Relaxed crystal structures

PbHfO3 (Pbam), relaxed in r2SCAN:
{"group": "Pbam", "cell": {"a": 5.87, "b": 11.734, "c": 8.187}, "sites": [["Pb", "4g", 0.6994, 0.1246, 0], ["Pb", "4h", 0.7062, 0.1302, 0.5], ["Hf", "8i", 0.2413, 0.1238, 0.2497], ["O", "4g", 0.2727, 0.1536, 0], ["O", "4h", 0.2961, 0.0983, 0.5], ["O", "8i", 0.0285, 0.2606, 0.2779], ["O", "4f", 0, 0.5, 0.2072], ["O", "4e", 0, 0, 0.2317]]}

SrPoO3 (Pnma), relaxed in r2SCAN:
{"group": "Pnma", "cell": {"a": 6.183, "b": 8.553, "c": 5.974}, "sites": [["Sr", "4c", 0.051, 0.25, 0.4861], ["Po", "4a", 0, 0, 0], ["O", "4c", 0.4553, 0.25, 0.6068], ["O", "8d", 0.2016, 0.556, 0.6981]]}

BaTeO3 (R3m), relaxed in r2SCAN:
{"group": "R3m", "cell": {"a": 6.326, "c": 7.603}, "sites": [["Ba", "3a", 0, 0, 0.485], ["Te", "3a", 0, 0, -0.0274], ["O", "9b", 0.8513, 0.1487, 0.1019]]}

BaTeO3 (Pna21), relaxed in r2SCAN:
{"group": "Pna2_1", "cell": {"a": 6.434, "b": 6.396, "c": 9.024}, "sites": [["Ba", "4a", 0.0372, 0.4853, 0.27], ["Te", "4a", 0.0027, 0.9842, 0.0331], ["O", "4a", 0.164, 0.7578, 0.9649], ["O", "4a", 0.2242, 0.1611, 0.0919], ["O", "4a", 0.9354, 0.8848, 0.2238]]}

PbHfO3 (Ima2), relaxed in r2SCAN:
{"group": "Ima2", "cell": {"a": 8.199, "b": 5.86, "c": 5.9}, "sites": [["Pb", "4b", 0.25, 0.4914, 0.075], ["Hf", "4a", 0, 0, 0.028], ["O", "4b", 0.25, 0.5488, 0.4863], ["O", "8c", 0.5283, 0.7393, 0.2511]]}

PbHfO3 (R3c), relaxed in r2SCAN:
{"group": "R3c", "cell": {"a": 5.842, "c": 14.465}, "sites": [["Pb", "6a", 0, 0, 0.283], ["Hf", "6a", 0, 0, 0.0104], ["O", "18b", 0.1395, 0.348, 0.0795]]}

BaTeO3 (P21/m), relaxed in r2SCAN:
{"group": "P2_1/m", "cell": {"a": 4.636, "b": 5.939, "c": 7.31, "beta": 111.17}, "sites": [["Ba", "2e", 0.3499, 0.25, 0.6892], ["Te", "2e", 0.0786, 0.25, 0.1494], ["O", "2e", 0.4581, 0.25, 0.1126], ["O", "4f", 0.1503, 0.0124, 0.3279]]}

PbHfO3 (Ima2), relaxed in r2SCAN:
{"group": "Ima2", "cell": {"a": 8.192, "b": 17.588, "c": 5.858}, "sites": [["Pb", "4b", 0.25, 0.1684, 0.05], ["Pb", "4b", 0.25, 0.4958, 0.9575], ["Pb", "4b", 0.25, 0.8314, 0.0425], ["Hf", "4a", 0, 0, 0.9933], ["Hf", "8c", 0.0001, 0.3339, 0.0116], ["O", "4b", 0.25, 0.1857, 0.4809], ["O", "4b", 0.25, 0.5217, 0.5409], ["O", "4b", 0.25, 0.8491, 0.4581], ["O", "8c", 0.5228, 0.2403, 0.2175], ["O", "8c", 0.5221, 0.5868, 0.2633], ["O", "8c", 0.5421, 0.9202, 0.2639]]}
